Relaxed structures: P63/mmc Nb2GaC(0001) on P63mc AlN(0001)A

4 cells of Nb2GaC(0001) on 4 of AlN(0001)A, with [2-1-10] along [11-20]; the film is strained by −0.8% and −0.8% in the plane and +0.8% along its normal. The learned potential PET-MAD placed the film on the substrate, for up to three pairs of terminations. DFT then relaxed up to 6 Å on each side of the interface, with the rest of the substrate held and the rest of the film rigid, and the same atoms of each slab alone.

The interface (36 Al, 8 C, 8 Ga, 36 N and 16 Nb atoms), relaxed in r2SCAN+rVV10:
104
Lattice="6.2031 0 0 -3.1016 5.3721 0 0 0 48" pbc="T T F"
N 1.55 0.866 6.812
N -0.026 3.592 6.812
N 3.122 3.594 6.809
Al 0.213 1.912 7.345
Al 2.885 1.915 7.344
Al 1.548 4.227 7.344
Al -1.552 4.475 7.259
N -0.023 1.776 9.2
N 3.123 1.777 9.198
N -1.551 4.476 9.227
N 1.55 4.501 9.198
Al 1.55 0.866 9.773
Al 4.651 0.894 9.799
Al -0.026 3.595 9.773
Al 3.126 3.595 9.773
N 1.551 0.895 11.67
N 4.652 0.895 11.67
N 0 3.581 11.67
N 3.102 3.581 11.67
Al 0 1.791 12.259
Al 3.102 1.791 12.259
Al -1.551 4.477 12.259
Al 1.551 4.477 12.259
N 0 1.791 14.156
N 3.102 1.791 14.156
N -1.551 4.477 14.156
N 1.551 4.477 14.156
Al 1.551 0.895 14.745
Al 4.652 0.895 14.745
Al 0 3.581 14.745
Al 3.102 3.581 14.745
N 1.551 0.895 16.642
N 4.652 0.895 16.642
N 0 3.581 16.642
N 3.102 3.581 16.642
Al 0 1.791 17.231
Al 3.102 1.791 17.231
Al -1.551 4.477 17.231
Al 1.551 4.477 17.231
N 0 1.791 19.128
N 3.102 1.791 19.128
N -1.551 4.477 19.128
N 1.551 4.477 19.128
Al 1.551 0.895 19.717
Al 4.652 0.895 19.717
Al 0 3.581 19.717
Al 3.102 3.581 19.717
N 1.551 0.895 21.614
N 4.652 0.895 21.614
N 0 3.581 21.614
N 3.102 3.581 21.614
Al 0 1.791 22.203
Al 3.102 1.791 22.203
Al -1.551 4.477 22.203
Al 1.551 4.477 22.203
N 0 1.79 24.115
N 3.101 1.802 24.1
N -1.561 4.471 24.1
N 1.56 4.471 24.1
Al 1.566 0.886 24.67
Al 4.637 0.886 24.669
Al 0 3.598 24.67
Al 3.101 3.581 24.73
N 1.572 0.882 26.555
N 4.632 0.883 26.554
N -0.001 3.603 26.554
N 3.1 3.581 26.693
Al 0 1.79 26.994
Al 3.102 1.752 27.259
Al -1.518 4.494 27.259
Al 1.516 4.495 27.256
N -0.001 1.789 28.802
Nb 1.534 0.903 29.876
Nb 4.662 0.901 29.872
Nb -0.001 3.567 29.872
Nb 3.098 3.581 29.893
C 1.554 2.686 31.112
C 4.644 2.689 31.11
C -0.003 5.371 31.131
C 3.101 5.366 31.112
Nb -0.004 1.791 32.34
Nb 3.099 1.79 32.334
Nb -1.553 4.476 32.334
Nb 1.551 4.474 32.334
Ga 1.552 0.893 34.52
Ga 4.653 0.893 34.52
Ga 0.001 3.579 34.52
Ga 3.103 3.579 34.52
Nb -0.001 1.788 36.694
Nb 3.101 1.788 36.694
Nb -1.552 4.474 36.694
Nb 1.55 4.474 36.694
C 1.549 2.683 37.934
C 4.651 2.683 37.934
C -0.002 5.369 37.934
C 3.1 5.369 37.934
Nb 1.55 0.893 39.167
Nb 4.652 0.893 39.167
Nb 0 3.579 39.167
Nb 3.101 3.579 39.167
Ga 0.005 1.785 41.282
Ga 3.106 1.785 41.282
Ga -1.546 4.471 41.282
Ga 1.555 4.471 41.282

The strained slab of P63/mmc Nb2GaC(0001) alone (8 C, 8 Ga and 16 Nb atoms), relaxed in r2SCAN+rVV10:
32
Lattice="6.2031 0 0 -3.1016 5.3721 0 0 0 25.6" pbc="T T F"
Nb 1.541 0.895 7.105
Nb 4.643 0.895 7.105
Nb -0.01 3.581 7.105
Nb 3.092 3.581 7.105
C 3.09 0 8.27
C 6.192 0 8.27
C 1.54 2.686 8.27
C 4.641 2.686 8.27
Nb -0.013 1.792 9.52
Nb 3.088 1.792 9.52
Nb -1.564 4.478 9.52
Nb 1.537 4.478 9.52
Ga 1.548 0.891 11.707
Ga 4.649 0.891 11.707
Ga -0.003 3.577 11.707
Ga 3.098 3.577 11.707
Nb -0.005 1.786 13.881
Nb 3.097 1.786 13.881
Nb -1.556 4.473 13.881
Nb 1.546 4.473 13.881
C 1.545 2.682 15.12
C 4.646 2.682 15.12
C -0.006 5.368 15.12
C 3.096 5.368 15.12
Nb 1.546 0.891 16.354
Nb 4.648 0.891 16.354
Nb -0.005 3.577 16.354
Nb 3.097 3.577 16.354
Ga 0.001 1.783 18.468
Ga 3.102 1.783 18.468
Ga -1.55 4.469 18.468
Ga 1.551 4.469 18.468

The interface (36 Al, 8 C, 8 Ga, 36 N and 16 Nb atoms), relaxed in r2SCAN+rVV10:
104
Lattice="6.2031 0 0 -3.1016 5.3721 0 0 0 48" pbc="T T F"
Al 4.652 2.683 6.751
N 4.652 1.018 7.592
N -0.111 3.517 7.595
N 3.21 3.516 7.595
N 1.548 0.893 7.836
Al 1.549 4.474 7.994
Al 0.085 1.739 8.352
Al 3.015 1.738 8.352
Al -1.552 4.575 8.352
N 1.549 4.475 10.01
N -0.009 1.795 10.216
N 3.11 1.794 10.216
N -1.552 4.465 10.216
Al 3.088 3.586 10.75
Al 1.55 0.893 10.769
Al 4.651 0.88 10.752
Al 0.01 3.589 10.752
N 1.551 0.895 12.646
N 4.652 0.895 12.646
N 0 3.581 12.646
N 3.102 3.581 12.646
Al 0 1.791 13.234
Al 3.102 1.791 13.234
Al -1.551 4.477 13.234
Al 1.551 4.477 13.234
N 0 1.791 15.132
N 3.102 1.791 15.132
N -1.551 4.477 15.132
N 1.551 4.477 15.132
Al 1.551 0.895 15.72
Al 4.652 0.895 15.72
Al 0 3.581 15.72
Al 3.102 3.581 15.72
N 1.551 0.895 17.618
N 4.652 0.895 17.618
N 0 3.581 17.618
N 3.102 3.581 17.618
Al 0 1.791 18.206
Al 3.102 1.791 18.206
Al -1.551 4.477 18.206
Al 1.551 4.477 18.206
N 0 1.791 20.104
N 3.102 1.791 20.104
N -1.551 4.477 20.104
N 1.551 4.477 20.104
Al 1.551 0.895 20.692
Al 4.652 0.895 20.692
Al 0 3.581 20.692
Al 3.102 3.581 20.692
N 1.551 0.895 22.59
N 4.652 0.895 22.59
N 0 3.581 22.59
N 3.102 3.581 22.59
Al -0.009 1.796 23.183
Al 3.111 1.796 23.183
Al -1.551 4.466 23.183
Al 1.551 4.477 23.173
N 1.551 4.477 25.047
N -0.011 1.797 25.087
N 3.113 1.797 25.087
N -1.55 4.464 25.087
Al 1.551 0.895 25.559
Al 4.653 0.851 25.71
Al 0.038 3.603 25.71
Al 3.064 3.603 25.71
N 1.551 0.895 27.454
N 4.652 0.905 27.579
N -0.008 3.577 27.579
N 3.11 3.577 27.578
Al -0.001 1.791 27.848
Al 3.103 1.792 27.848
Al -1.551 4.475 27.848
Nb 4.654 0.858 29.897
Nb 0.033 3.598 29.897
Nb 3.069 3.601 29.896
Nb 1.551 0.895 29.958
C 4.649 2.688 31.097
C 1.549 2.702 31.172
C 0.013 5.365 31.17
C 3.087 5.366 31.172
Nb -0.009 1.796 32.378
Nb 3.103 1.795 32.376
Nb -1.554 4.473 32.376
Nb 1.548 4.479 32.406
Ga 1.554 0.894 34.562
Ga 4.656 0.894 34.562
Ga 0.003 3.58 34.562
Ga 3.105 3.58 34.562
Nb 0.001 1.789 36.736
Nb 3.103 1.789 36.736
Nb -1.549 4.475 36.736
Nb 1.552 4.475 36.736
C -1.55 2.684 37.975
C 1.551 2.684 37.975
C -3.101 5.37 37.975
C 0.001 5.37 37.975
Nb 1.553 0.894 39.209
Nb 4.654 0.894 39.209
Nb 0.002 3.58 39.209
Nb 3.103 3.58 39.209
Ga 0.007 1.786 41.323
Ga 3.109 1.786 41.323
Ga -1.544 4.472 41.323
Ga 1.558 4.472 41.323
